Relaxed structures: Fm-3m Ag(100) on R-3m SrCN2(01-12)

8 cells of Ag(100) on 3 of SrCN2(01-12), with [001] along [2-1-10]; the film is strained by +1.6% and −3.2% in the plane and +1.3% along its normal. The learned potential PET-MAD placed the film on the substrate, for up to three pairs of terminations. DFT then relaxed up to 6 Å on each side of the interface, with the rest of the substrate held and the rest of the film rigid, and the same atoms of each slab alone.

The interface (Ag48C18N36Sr18), relaxed in r2SCAN+rVV10:
120
Lattice="3.9522 0 0 0 16.599 0 0 0 43.2" pbc="T T F"
N 0.002 2.302 7.042
N 0.002 7.835 7.042
N 0.002 13.368 7.042
C 0.003 1.136 7.395
Sr 1.979 3.843 7.439
C 0.003 6.669 7.395
Sr 1.979 9.376 7.439
C 0.003 12.202 7.395
Sr 1.979 14.909 7.439
N 0.003 5.491 7.778
N 0.003 11.024 7.778
N 0.003 16.557 7.778
N 1.975 3.756 10.003
N 1.975 9.289 10.003
N 1.975 14.822 10.003
Sr 0.001 5.396 10.439
Sr 0.001 10.929 10.439
Sr 0.001 16.462 10.439
C 1.975 2.625 10.478
C 1.975 8.158 10.478
C 1.975 13.691 10.478
N 1.976 1.496 10.958
N 1.976 7.029 10.958
N 1.976 12.562 10.958
N 0 5.188 13.072
N 0 10.721 13.072
N 0 16.254 13.072
Sr 1.976 1.298 13.58
C 0 4.065 13.58
Sr 1.976 6.832 13.58
C 0 9.598 13.58
Sr 1.976 12.364 13.58
C 0 15.131 13.58
N 0 2.942 14.088
N 0 8.475 14.088
N 0 14.008 14.088
N 1.976 1.066 16.19
N 1.976 6.599 16.19
N 1.976 12.132 16.19
Sr 0 2.71 16.698
C 1.976 5.476 16.698
Sr 0 8.243 16.698
C 1.976 11.009 16.698
Sr 0 13.776 16.698
C 1.976 16.543 16.698
N 1.976 4.354 17.206
N 1.976 9.887 17.206
N 1.976 15.42 17.206
N 3.912 2.502 19.308
N 0.078 8.058 19.313
N 3.908 13.574 19.322
C 3.905 1.381 19.812
Sr 1.93 4.152 19.798
C 0.01 6.927 19.793
Sr 2.059 9.689 19.822
C 0.027 12.451 19.818
Sr 1.931 15.216 19.831
N 3.9 0.259 20.317
N 3.894 5.797 20.274
N 0.1 11.328 20.316
N 1.887 4.027 22.385
N 2.151 9.513 22.454
N 1.872 15.074 22.465
C 1.874 2.885 22.847
Sr 3.866 0.136 22.907
Sr 3.841 5.652 22.859
C 1.988 8.373 22.892
Sr 0.178 11.174 22.903
C 2.051 13.929 22.889
N 1.855 1.75 23.315
N 1.83 7.231 23.321
N 2.231 12.789 23.31
Ag 1.326 6.782 25.749
Ag 1.263 2.555 25.773
Ag 3.185 12.99 25.764
Ag 3.267 4.65 25.92
Ag 3.276 8.876 25.873
Ag 1.217 15.087 25.89
Ag 3.204 0.508 26.006
Ag 1.271 10.895 25.956
Ag 3.274 6.761 27.847
Ag 3.245 2.617 27.895
Ag 1.281 4.689 27.873
Ag 1.284 8.805 27.899
Ag 3.242 10.924 27.922
Ag 1.231 12.988 27.874
Ag 3.212 15.02 27.911
Ag 1.241 0.543 27.961
Ag 3.247 4.696 29.947
Ag 1.276 6.752 29.943
Ag 3.229 0.534 29.977
Ag 1.266 2.63 29.961
Ag 3.248 8.826 29.956
Ag 1.264 10.902 29.96
Ag 3.227 12.979 29.962
Ag 1.251 15.05 29.966
Ag 1.263 0.536 32.046
Ag 3.239 2.61 32.046
Ag 1.263 4.685 32.046
Ag 3.239 6.76 32.046
Ag 1.263 8.835 32.046
Ag 3.239 10.91 32.046
Ag 1.263 12.985 32.046
Ag 3.239 15.06 32.046
Ag 3.234 0.531 34.122
Ag 1.258 2.606 34.122
Ag 3.234 4.681 34.122
Ag 1.258 6.756 34.122
Ag 3.234 8.831 34.122
Ag 1.258 10.906 34.122
Ag 3.234 12.98 34.122
Ag 1.258 15.055 34.122
Ag 1.257 0.533 36.157
Ag 3.233 2.608 36.157
Ag 1.257 4.683 36.157
Ag 3.233 6.758 36.157
Ag 1.257 8.832 36.157
Ag 3.233 10.907 36.157
Ag 1.257 12.982 36.157
Ag 3.233 15.057 36.157

The strained slab of Fm-3m Ag(100) alone (Ag48), relaxed in r2SCAN+rVV10:
48
Lattice="3.9522 0 0 0 16.599 0 0 0 24" pbc="T T F"
Ag 3.232 0.566 6.87
Ag 1.256 2.641 6.87
Ag 3.232 4.716 6.87
Ag 1.256 6.791 6.87
Ag 3.232 8.866 6.87
Ag 1.256 10.941 6.87
Ag 3.232 13.015 6.87
Ag 1.256 15.09 6.87
Ag 1.256 0.566 8.89
Ag 3.232 2.641 8.89
Ag 1.256 4.716 8.89
Ag 3.232 6.791 8.89
Ag 1.256 8.866 8.89
Ag 3.232 10.94 8.89
Ag 1.256 13.015 8.89
Ag 3.232 15.09 8.89
Ag 3.233 0.566 10.945
Ag 1.257 2.641 10.945
Ag 3.233 4.716 10.945
Ag 1.257 6.791 10.945
Ag 3.233 8.866 10.945
Ag 1.257 10.94 10.945
Ag 3.233 13.015 10.945
Ag 1.257 15.09 10.945
Ag 1.258 0.566 13.035
Ag 3.234 2.641 13.035
Ag 1.258 4.716 13.035
Ag 3.234 6.791 13.035
Ag 1.258 8.866 13.035
Ag 3.234 10.941 13.035
Ag 1.258 13.015 13.035
Ag 3.234 15.09 13.035
Ag 3.229 0.562 15.111
Ag 1.253 2.637 15.111
Ag 3.229 4.712 15.111
Ag 1.253 6.787 15.111
Ag 3.229 8.861 15.111
Ag 1.253 10.936 15.111
Ag 3.229 13.011 15.111
Ag 1.253 15.086 15.111
Ag 1.252 0.564 17.146
Ag 3.228 2.638 17.146
Ag 1.252 4.713 17.146
Ag 3.228 6.788 17.146
Ag 1.252 8.863 17.146
Ag 3.228 10.938 17.146
Ag 1.252 13.013 17.146
Ag 3.228 15.088 17.146
